Relaxed structures from a DFT study of these cases:
- an O vacancy with added S near the interface of amorphous SiO2 on amorphous InGaZnO4 (model 2)
- an O vacancy near the interface of amorphous SiO2 on amorphous InGaZnO4 (model 2)

They can include metastable forms and reference structures, such as a clean host or a free molecule. Learned potentials proposed many of the starting structures, and made any amorphous part.

A periodic cell (Ga20In20O149SSi35Zn20), relaxed in HSE06:
245
Lattice="11 0 0 0 11 0 0 0 26.7144" pbc="T T T"
In 0.062 9.05 0.018
O 6.967 1.411 0.073
In 8.604 6.116 0.123
O 3.458 9.112 0.108
Zn 8.966 1.055 0.209
Zn 10.611 3.495 0.599
S 6.802 4.3 0.704
O 6.838 7.2 0.804
O 6.917 9.733 0.962
O 9.803 10.491 1.02
Ga 2.562 10.552 1.109
Zn 2.723 7.6 1.244
O 9.79 7.738 1.183
Zn 6.07 0.429 1.488
Zn 2.306 2.6 1.693
O 4.019 6.286 1.716
O 9.475 2.335 1.757
O 1.465 9.181 1.825
O 4.25 10.995 1.86
O 0.947 4.057 2
O 1.65 0.873 2.146
O 9.176 5.344 2.126
Zn 10.807 6.468 2.291
In 8.55 9.172 2.258
Zn 10.579 0.728 2.422
In 5.841 6.547 2.526
In 7.928 3.357 2.696
O 3.53 3.34 2.929
O 1.54 6.82 2.939
O 6.563 1.803 3.248
In 2.925 5.272 3.208
O 7.551 7.61 3.468
Ga 4.524 10.207 3.516
O 8.919 10.749 3.56
O 6.833 5.061 3.735
Ga 1.624 8.572 3.65
In 0.124 3.616 3.834
Ga 8.574 5.969 3.842
O 3.507 8.718 3.76
O 6.324 10.122 3.811
Zn 4.779 2.354 3.996
O 0.162 1.63 4.213
Zn 1.915 0.809 4.265
O 9.186 4.007 4.406
O 4.484 6.248 4.423
O 3.853 0.597 4.538
Ga 7.347 0.566 4.473
O 10.136 6.7 4.456
O 0.919 9.995 4.628
Zn 10.099 0.109 5.135
O 1.584 4.636 5.079
Zn 6.894 8.615 5.129
Ga 5.755 5.14 5.355
Ga 3.723 7.688 5.465
O 8.611 1.336 5.63
O 4.587 3.63 5.556
O 1.793 7.772 5.571
O 5.02 8.988 5.998
Ga 2.799 3.613 6.135
In 0.273 6.338 6.147
O 8.276 9.556 6.142
O 6.176 0.939 6.25
O 6.645 6.713 6.175
O 2.345 1.817 6.278
In 9.028 3.222 6.419
O 7.053 4.202 6.44
In 4.32 0.035 6.54
Ga 1.097 9.48 6.477
O 10.995 10.979 6.918
O 3.964 6.657 7.043
O 9.556 5.288 7.112
Zn 7.873 0.361 7.299
Zn 6.172 2.662 7.295
Ga 7.746 5.774 7.348
O 2.686 9.895 7.298
Ga 0.894 1.488 7.419
O 10.87 3.006 7.41
Zn 5.546 7.731 7.522
O 10.877 8.329 7.469
Ga 9.052 8.822 7.599
O 2.842 4.11 7.891
O 8.06 2.242 8.147
O 1.062 6.081 8.191
Ga 2.964 5.941 8.377
O 8.228 7.373 8.361
O 4.422 0.61 8.605
Zn 10.933 4.518 8.633
O 8.377 10.099 8.812
Zn 3.333 2.502 8.885
O 5.418 3.057 9.024
O 1.649 1.458 9.099
O 7.184 5.248 9.09
O 5.418 8.734 9.083
Ga 0.654 7.817 9.248
In 3.543 9.702 9.195
O 2.562 7.738 9.559
Ga 8.604 2.684 9.828
O 4.161 5.752 9.825
Ga 8.7 6.182 9.841
Ga 5.647 4.645 9.934
O 9.486 4.379 10.149
O 0.493 9.568 10.068
Zn 9.825 10.565 10.052
O 9.96 1.5 10.206
O 10.315 7.072 10.251
In 7.03 8.969 10.317
In 5.284 1.345 10.426
Ga 0.691 1.984 10.548
O 3.708 2.64 10.86
O 1.045 3.784 10.904
O 7.358 2.152 11.117
Ga 3.684 7.071 11.149
O 3.478 10.562 11.075
O 7.862 7.141 11.193
O 6.094 10.641 11.315
O 8.711 9.739 11.55
Ga 2.746 3.892 11.692
O 5.923 4.75 11.762
In 1.56 10.104 11.761
Zn 10.576 4.665 11.933
O 5.277 7.861 11.898
O 0.926 1.095 12.129
O 2.991 5.665 12.253
In 9.642 7.95 12.263
O 2.688 8.253 12.286
In 7.624 0.404 12.456
Zn 6.924 3.391 12.689
O 10.756 6.307 12.845
In 6.677 6.423 12.782
In 4.377 9.635 12.77
Zn 1.449 7.03 13.174
O 0.287 9.064 13.304
O 6.2 1.829 13.506
O 2.627 3.407 13.464
O 10.345 3.449 13.637
O 8.082 4.718 13.568
O 8.148 7.583 13.843
O 2.428 10.47 13.814
O 8.954 0.687 13.891
In 0.97 2.109 13.908
O 5.575 10.479 14.192
In 3.48 5.078 14.275
O 5.285 6.214 14.428
Si 1.119 9.845 14.492
Si 9.179 4.081 14.603
Si 5.619 0.986 14.77
O 0.156 0.056 15.02
O 2.167 6.489 15.056
O 4.176 1.555 15.248
Si 9.517 10.964 15.181
Si 8.153 8.098 15.374
O 8.982 9.468 15.378
O 8.32 3.014 15.475
O 4.015 8.22 15.614
O 1.66 2.461 15.749
Si 5.298 7.237 15.719
O 9.865 5.008 15.765
O 6.587 8.165 15.804
O 1.422 8.891 15.753
Si 2.509 7.745 16.033
O 6.604 1.134 16.062
Si 3.183 2.426 16.153
O 3.882 4.004 16.177
O 9.181 0.766 16.533
Si 7.983 1.843 16.527
O 8.818 7.197 16.515
O 5.109 6.231 16.97
Si 9.399 5.82 17.088
Si 4.669 4.756 17.444
O 2.531 7.444 17.601
O 3.203 1.976 17.689
O 5.938 3.899 17.855
O 8.271 5.035 17.933
O 7.952 2.403 18.041
O 10.559 6.184 18.15
O 0.776 0.82 18.374
Si 7.402 3.828 18.543
O 3.683 4.849 18.689
Si 2.043 1.792 18.791
Si 2.562 7.92 19.143
O 9.858 9.807 19.189
O 1.44 3.209 19.274
O 2.961 9.471 19.312
Si 10.858 0.074 19.498
Si 10.857 6.574 19.7
O 1.123 7.562 19.749
O 2.896 1.069 19.968
O 3.634 7.089 19.996
O 7.346 3.914 20.149
Si 3.821 5.507 20.17
O 9.937 1.179 20.263
O 9.692 7.467 20.405
Si 2.548 10.569 20.44
O 0.151 5.181 20.491
Si 9.287 9.032 20.542
O 0.952 10.497 20.554
Si 1.286 4.029 20.662
O 5.287 5.371 20.764
O 7.699 9.083 20.911
O 2.678 4.78 21.042
Si 6.474 4.494 21.392
Si 9.359 0.653 21.689
O 7.737 0.588 21.75
O 0.993 2.91 21.788
O 9.808 10.051 21.751
O 3.2 10.307 21.86
O 5.746 3.278 22.163
Si 7.258 10.066 22.158
O 5.681 9.863 22.317
O 7.339 5.425 22.357
O 9.962 1.601 22.841
Si 4.362 10.548 22.928
Si 0.394 2.297 23.148
O 4.719 1.093 23.186
O 8.725 7.528 23.32
O 9.69 5.166 23.402
Si 5.152 2.601 23.478
Si 8.289 5.976 23.548
O 7.922 9.894 23.639
O 1.25 1.196 23.993
O 3.804 3.322 24.075
O 0.395 3.492 24.213
O 1.052 5.989 24.284
Si 8.883 8.784 24.334
O 3.835 9.896 24.294
Si 10.82 4.955 24.508
O 6.316 2.725 24.617
O 10.361 9.161 24.792
O 3.339 7.327 24.852
O 7.691 5.791 25.002
Si 2.153 6.362 25.408
Si 4.014 8.718 25.372
O 5.61 8.539 25.525
Si 1.065 1.25 25.618
Si 3.329 3.429 25.615
O 8.168 8.427 25.77
O 2.833 4.933 25.914
O 10.634 1.791 26.13
O 10.296 4.973 26.058
O 2.155 2.411 26.186
Si 6.176 2.713 26.224
O 1.478 10.834 26.274
O 4.558 2.801 26.506
O 1.381 7.144 26.591
Si 6.785 8.528 26.596

A periodic cell (Ga20In20O149SSi35Zn20, charge +1, net moment 1 μB), relaxed in HSE06:
245
Lattice="11 0 0 0 11 0 0 0 26.7144" pbc="T T T"
O 6.968 1.365 0.028
In 0.116 9.052 0.037
O 3.466 9.117 0.104
Zn 8.966 1.027 0.171
In 8.762 6.279 0.175
S 6.667 4.369 0.294
Zn 10.592 3.481 0.596
O 6.856 7.147 0.847
O 6.908 9.697 0.999
O 9.808 10.485 1.005
Ga 2.574 10.574 1.113
Zn 2.741 7.602 1.245
O 9.87 7.758 1.277
Zn 6.089 0.429 1.507
O 9.38 2.349 1.684
Zn 2.243 2.64 1.704
O 4.069 6.314 1.721
O 1.492 9.196 1.827
O 4.256 0.017 1.854
O 0.864 4.091 2.023
O 1.632 0.894 2.135
O 9.082 5.339 2.08
In 8.579 9.213 2.288
Zn 10.548 0.768 2.421
Zn 10.846 6.411 2.366
In 7.907 3.449 2.613
In 5.82 6.709 2.621
O 3.541 3.388 2.846
O 1.596 6.84 2.934
O 6.56 1.881 3.179
In 2.973 5.305 3.232
O 7.579 7.657 3.507
Ga 4.527 10.254 3.523
O 8.924 10.818 3.542
O 6.798 5.079 3.653
Ga 1.648 8.594 3.654
Ga 8.559 5.976 3.844
O 3.534 8.752 3.768
O 6.337 10.197 3.792
In 0.125 3.655 3.902
Zn 4.753 2.393 3.956
O 0.144 1.659 4.192
Zn 1.898 0.83 4.269
O 9.151 4.043 4.373
O 4.509 6.31 4.433
O 10.18 6.645 4.39
O 3.849 0.645 4.528
Ga 7.339 0.659 4.456
O 0.921 10.018 4.619
Zn 10.083 0.126 5.147
O 1.605 4.672 5.076
Zn 6.91 8.693 5.159
Ga 5.759 5.159 5.344
O 4.562 3.68 5.489
Ga 3.732 7.744 5.492
O 8.615 1.386 5.616
O 1.8 7.799 5.559
O 5.052 9.035 5.997
Ga 2.804 3.643 6.146
O 6.664 6.737 6.141
O 8.335 9.6 6.126
O 6.185 0.987 6.221
In 0.277 6.375 6.158
O 2.338 1.85 6.258
In 9.028 3.264 6.417
O 7.041 4.226 6.421
In 4.327 0.084 6.541
Ga 1.102 9.515 6.476
O 0.004 0.014 6.909
O 3.981 6.694 7.042
O 9.553 5.325 7.069
Zn 7.893 0.395 7.296
Zn 6.2 2.682 7.318
Ga 7.749 5.806 7.336
O 2.707 9.908 7.274
Ga 0.894 1.527 7.416
O 10.887 3.058 7.375
O 10.884 8.349 7.449
Zn 5.575 7.75 7.524
Ga 9.061 8.853 7.611
O 2.872 4.147 7.891
O 8.076 2.273 8.139
O 1.066 6.095 8.181
O 8.223 7.401 8.347
Ga 2.976 5.986 8.384
O 4.431 0.633 8.597
Zn 10.957 4.529 8.658
O 8.378 10.13 8.805
Zn 3.344 2.537 8.893
O 5.428 3.076 9.029
O 1.659 1.495 9.085
O 7.192 5.268 9.07
O 5.429 8.758 9.077
Ga 0.66 7.841 9.246
In 3.551 9.719 9.188
O 2.567 7.75 9.535
Ga 8.609 2.697 9.836
O 4.188 5.787 9.817
Ga 8.701 6.201 9.837
Ga 5.662 4.667 9.935
O 0.5 9.593 10.049
O 9.49 4.395 10.137
Zn 9.818 10.579 10.066
O 9.974 1.515 10.18
O 10.311 7.1 10.229
In 7.016 8.976 10.345
In 5.285 1.36 10.437
Ga 0.7 1.994 10.549
O 3.712 2.659 10.86
O 1.044 3.801 10.886
O 7.364 2.157 11.119
O 3.48 10.576 11.067
Ga 3.709 7.079 11.156
O 7.866 7.146 11.194
O 6.089 10.657 11.323
O 8.704 9.749 11.551
Ga 2.739 3.901 11.695
O 5.944 4.763 11.756
In 1.563 10.113 11.755
Zn 10.572 4.659 11.944
O 5.297 7.881 11.901
O 0.931 1.106 12.127
O 3.011 5.668 12.251
In 9.643 7.961 12.269
O 2.696 8.259 12.264
In 7.61 0.407 12.482
Zn 6.931 3.399 12.694
O 10.763 6.316 12.821
In 6.689 6.428 12.797
In 4.374 9.65 12.777
Zn 1.464 7.022 13.15
O 0.292 9.072 13.289
O 6.202 1.844 13.518
O 2.614 3.409 13.461
O 10.348 3.454 13.643
O 8.089 4.724 13.573
O 8.158 7.588 13.849
O 2.435 10.464 13.808
O 8.965 0.691 13.894
In 0.967 2.107 13.921
O 5.593 10.491 14.188
In 3.487 5.062 14.283
O 5.287 6.205 14.433
Si 1.124 9.84 14.487
Si 9.181 4.083 14.613
Si 5.627 0.995 14.783
O 0.164 0.053 15.019
O 2.164 6.48 15.021
Si 9.524 10.967 15.187
O 4.181 1.553 15.263
Si 8.156 8.102 15.383
O 8.98 9.474 15.384
O 8.323 3.016 15.483
O 4.012 8.204 15.623
Si 5.299 7.226 15.727
O 1.422 8.878 15.741
O 1.665 2.45 15.76
O 9.862 5.012 15.775
O 6.586 8.158 15.805
Si 2.501 7.722 16.015
O 6.615 1.136 16.073
Si 3.185 2.413 16.175
O 3.875 3.996 16.198
O 9.194 0.772 16.539
Si 7.993 1.846 16.54
O 8.824 7.205 16.526
O 5.117 6.218 16.978
Si 9.391 5.821 17.099
Si 4.674 4.745 17.457
O 2.498 7.37 17.572
O 3.205 1.953 17.709
O 5.939 3.879 17.861
O 8.255 5.043 17.942
O 7.969 2.407 18.057
O 10.546 6.169 18.171
O 0.769 0.819 18.398
Si 7.402 3.827 18.552
O 3.712 4.835 18.721
Si 2.054 1.767 18.819
Si 2.548 7.888 19.099
O 2.912 9.452 19.207
O 9.838 9.797 19.207
O 1.475 3.191 19.309
Si 10.85 0.06 19.509
Si 10.857 6.553 19.716
O 1.129 7.532 19.75
O 2.896 1.014 19.991
O 3.644 7.103 19.968
O 7.333 3.929 20.165
Si 3.832 5.527 20.185
O 9.935 1.157 20.296
O 9.706 7.451 20.444
Si 2.535 10.495 20.396
O 0.152 5.161 20.512
Si 9.296 9.015 20.562
O 0.942 10.455 20.552
Si 1.307 4.029 20.68
O 5.294 5.419 20.815
O 7.712 9.05 20.956
O 2.687 4.804 21.061
Si 6.417 4.438 21.401
Si 9.373 0.628 21.724
O 7.752 0.557 21.826
O 1.016 2.916 21.816
O 9.817 10.024 21.783
O 3.208 10.091 21.779
O 5.611 3.199 22.052
Si 7.278 10.028 22.205
O 5.704 9.839 22.372
O 7.248 5.225 22.527
O 9.98 1.587 22.868
Si 4.312 10.453 22.872
O 4.5 1.039 23.03
Si 0.413 2.286 23.16
Si 5.026 2.501 23.355
O 8.582 7.389 23.441
O 9.661 5.091 23.47
Si 8.232 5.822 23.649
O 7.947 9.816 23.686
O 1.266 1.177 24.002
O 3.763 3.281 24.053
O 0.418 3.47 24.246
O 1.067 5.967 24.291
O 3.828 9.848 24.277
Si 8.867 8.684 24.379
O 6.242 2.491 24.457
Si 10.844 4.932 24.533
O 10.364 8.99 24.819
O 3.365 7.291 24.87
O 7.705 5.654 25.177
Si 2.173 6.335 25.417
Si 4.021 8.695 25.376
Si 1.065 1.238 25.621
Si 3.319 3.389 25.601
O 5.621 8.506 25.552
O 8.177 8.35 25.845
O 2.856 4.9 25.92
O 10.631 1.776 26.129
Si 6.142 2.563 26.053
O 10.323 4.992 26.085
O 2.14 2.401 26.204
O 1.477 10.82 26.275
O 4.559 2.697 26.452
O 1.402 7.12 26.599
Si 6.769 8.484 26.647

A periodic cell (Ga20In20O149SSi35Zn20, charge +2, net moment 2 μB), relaxed in HSE06:
245
Lattice="11 0 0 0 11 0 0 0 26.7144" pbc="T T T"
In 0.053 9.096 0.034
O 6.834 1.299 0.136
O 3.56 9.154 0.091
Zn 9.02 1.226 0.188
In 8.723 6.171 0.169
Zn 10.68 3.592 0.648
O 6.747 6.827 0.7
Zn 5.783 10.993 0.932
O 6.773 9.372 0.97
O 9.728 10.557 0.955
Ga 2.533 10.572 1.139
Zn 2.728 7.628 1.2
O 9.788 7.784 1.271
Zn 2.316 2.632 1.726
O 4.028 6.337 1.725
O 9.473 2.415 1.788
O 1.464 9.195 1.813
O 4.194 0.039 1.867
O 0.968 4.131 2.072
O 9.056 5.332 2.123
O 1.617 0.907 2.17
In 8.518 9.28 2.248
Zn 10.555 0.782 2.437
Zn 10.778 6.546 2.424
In 5.804 6.687 2.597
In 8.024 3.438 2.819
O 3.53 3.392 2.957
O 1.56 6.872 2.95
In 2.926 5.321 3.211
O 6.631 2.075 3.448
O 7.526 7.686 3.45
Ga 4.573 10.292 3.533
O 8.954 10.835 3.542
O 6.823 5.11 3.688
Ga 1.664 8.618 3.654
O 3.548 8.789 3.765
O 6.375 10.222 3.798
In 0.185 3.645 3.917
Ga 8.534 6.053 3.862
Zn 4.806 2.446 4.023
Zn 1.926 0.838 4.267
O 0.176 1.666 4.264
O 4.513 6.306 4.434
O 10.127 6.755 4.435
O 3.872 0.671 4.534
Ga 7.363 0.69 4.465
O 9.249 4.101 4.467
O 0.945 10.027 4.632
O 1.602 4.705 5.134
Zn 6.916 8.721 5.146
Zn 10.104 0.114 5.16
Ga 5.78 5.189 5.374
Ga 3.742 7.746 5.476
O 4.602 3.701 5.608
O 1.807 7.802 5.58
O 8.647 1.366 5.661
O 5.055 9.038 5.994
O 8.35 9.578 6.146
Ga 2.817 3.666 6.175
In 0.277 6.375 6.169
O 6.708 6.768 6.181
O 6.195 0.978 6.263
O 2.384 1.861 6.309
O 7.091 4.258 6.437
In 4.328 0.103 6.54
In 9.06 3.251 6.456
Ga 1.128 9.503 6.484
O 0.019 10.987 6.932
O 3.984 6.69 7.04
O 9.607 5.313 7.122
Zn 7.871 0.392 7.305
Zn 6.179 2.717 7.275
O 2.724 9.923 7.286
Ga 0.918 1.498 7.42
Ga 7.803 5.82 7.36
O 10.894 3.015 7.456
Zn 5.567 7.762 7.511
O 10.919 8.354 7.511
Ga 9.097 8.865 7.625
O 2.814 4.155 7.932
O 8.052 2.277 8.154
O 1.069 6.125 8.25
Ga 2.979 5.992 8.383
O 8.369 7.379 8.42
O 4.446 0.645 8.608
Zn 0.032 4.503 8.687
O 8.365 10.124 8.822
Zn 3.336 2.526 8.879
O 5.42 3.101 9.008
O 1.678 1.424 9.099
O 7.183 5.316 9.09
O 5.432 8.744 9.083
In 3.575 9.747 9.188
Ga 0.689 7.835 9.285
O 2.586 7.795 9.559
Ga 8.581 2.691 9.838
O 4.178 5.799 9.821
Ga 5.653 4.681 9.919
Ga 8.699 6.177 9.901
O 0.416 9.546 10.136
Zn 9.79 10.616 10.076
O 9.959 1.535 10.204
O 9.452 4.389 10.178
In 7.013 9.008 10.332
In 5.29 1.397 10.419
O 10.392 7.034 10.407
Ga 0.707 1.967 10.525
O 3.705 2.683 10.85
O 1.024 3.789 10.835
O 7.333 2.167 11.13
Ga 3.722 7.099 11.141
O 3.465 10.605 11.067
O 7.89 7.188 11.224
O 6.057 10.671 11.321
O 8.659 9.812 11.576
Ga 2.717 3.926 11.661
O 5.935 4.785 11.744
In 1.568 10.12 11.756
Zn 10.487 4.477 11.922
O 5.309 7.89 11.904
O 0.897 1.095 12.12
O 2.973 5.694 12.238
In 9.572 8.088 12.32
O 2.723 8.292 12.252
In 7.539 0.437 12.522
O 10.8 6.316 12.515
Zn 6.892 3.416 12.692
In 4.392 9.677 12.748
In 6.671 6.433 12.796
Zn 1.508 7.056 13.11
O 0.295 8.957 13.326
O 2.564 3.419 13.423
O 6.15 1.885 13.54
O 8.096 4.713 13.55
O 10.359 3.487 13.659
O 2.385 10.456 13.803
O 8.944 0.718 13.886
In 0.968 2.075 13.911
O 8.201 7.516 13.878
O 5.595 10.516 14.175
In 3.449 5.039 14.281
O 5.257 6.167 14.419
Si 1.098 9.81 14.504
Si 9.158 4.083 14.626
Si 5.592 1.013 14.799
O 0.121 0.019 14.989
O 2.092 6.48 14.963
Si 9.484 10.966 15.172
O 4.136 1.532 15.282
O 8.922 9.475 15.327
Si 8.131 8.087 15.399
O 8.327 3.003 15.487
O 3.971 8.154 15.612
O 1.626 2.438 15.75
Si 5.265 7.186 15.718
O 9.816 5.061 15.756
O 6.549 8.126 15.756
O 1.404 8.873 15.77
Si 2.458 7.686 16.008
O 6.591 1.146 16.076
Si 3.138 2.395 16.197
O 3.821 3.981 16.194
O 9.168 0.747 16.535
Si 7.979 1.834 16.545
O 8.795 7.237 16.573
O 5.093 6.184 16.971
Si 9.35 5.83 17.117
Si 4.65 4.709 17.453
O 2.45 7.279 17.547
O 3.148 1.937 17.726
O 5.923 3.829 17.797
O 8.206 5.031 17.92
O 7.973 2.392 18.056
O 10.504 6.152 18.189
O 0.715 0.804 18.413
Si 7.368 3.802 18.532
O 3.712 4.773 18.731
Si 2.011 1.729 18.851
Si 2.526 7.827 19.071
O 2.883 9.393 19.144
O 9.752 9.821 19.247
O 1.447 3.153 19.355
Si 10.814 0.039 19.538
Si 10.822 6.536 19.738
O 1.119 7.478 19.75
O 3.649 7.062 19.921
O 2.855 0.932 19.989
O 7.273 3.878 20.134
Si 3.81 5.491 20.187
O 9.986 1.154 20.391
Si 2.502 10.401 20.365
O 0.1 5.137 20.524
O 9.683 7.457 20.454
O 0.911 10.35 20.517
Si 9.261 9.018 20.612
Si 1.268 4.019 20.707
O 5.25 5.359 20.848
O 7.68 9.081 21.008
O 2.643 4.811 21.06
Si 6.417 4.414 21.4
O 3.163 9.935 21.742
Si 9.43 0.613 21.817
O 9.819 9.993 21.847
O 7.809 0.589 21.908
O 1.006 2.936 21.873
O 5.703 3.194 22.17
Si 7.252 10.082 22.241
O 5.669 10.012 22.336
O 7.334 5.283 22.384
O 4.173 1.118 22.747
Si 4.222 10.508 22.796
O 10.063 1.536 22.977
Si 0.464 2.309 23.24
Si 4.903 2.417 23.309
O 9.696 5.071 23.448
O 8.683 7.413 23.365
Si 8.291 5.854 23.531
O 7.851 9.78 23.734
O 1.381 1.261 24.086
O 3.784 3.345 24.061
O 1.051 6.044 24.216
O 0.454 3.508 24.317
O 3.88 9.981 24.282
Si 8.844 8.678 24.37
O 5.957 1.958 24.46
Si 10.874 4.98 24.524
O 3.28 7.421 24.747
O 10.304 9.083 24.838
O 7.668 5.67 25.026
Si 2.135 6.447 25.342
Si 4.014 8.752 25.313
O 5.593 8.386 25.438
Si 3.474 3.577 25.626
Si 1.246 1.337 25.705
O 8.151 8.189 25.805
Si 6.241 2.512 25.942
O 2.84 5.035 25.874
S 7.995 3.634 26.039
O 10.421 5.122 26.096
O 10.861 1.894 26.31
O 2.441 2.427 26.28
O 1.548 10.86 26.289
O 4.873 3.264 26.444
O 1.39 7.239 26.538
Si 6.708 8.204 26.55
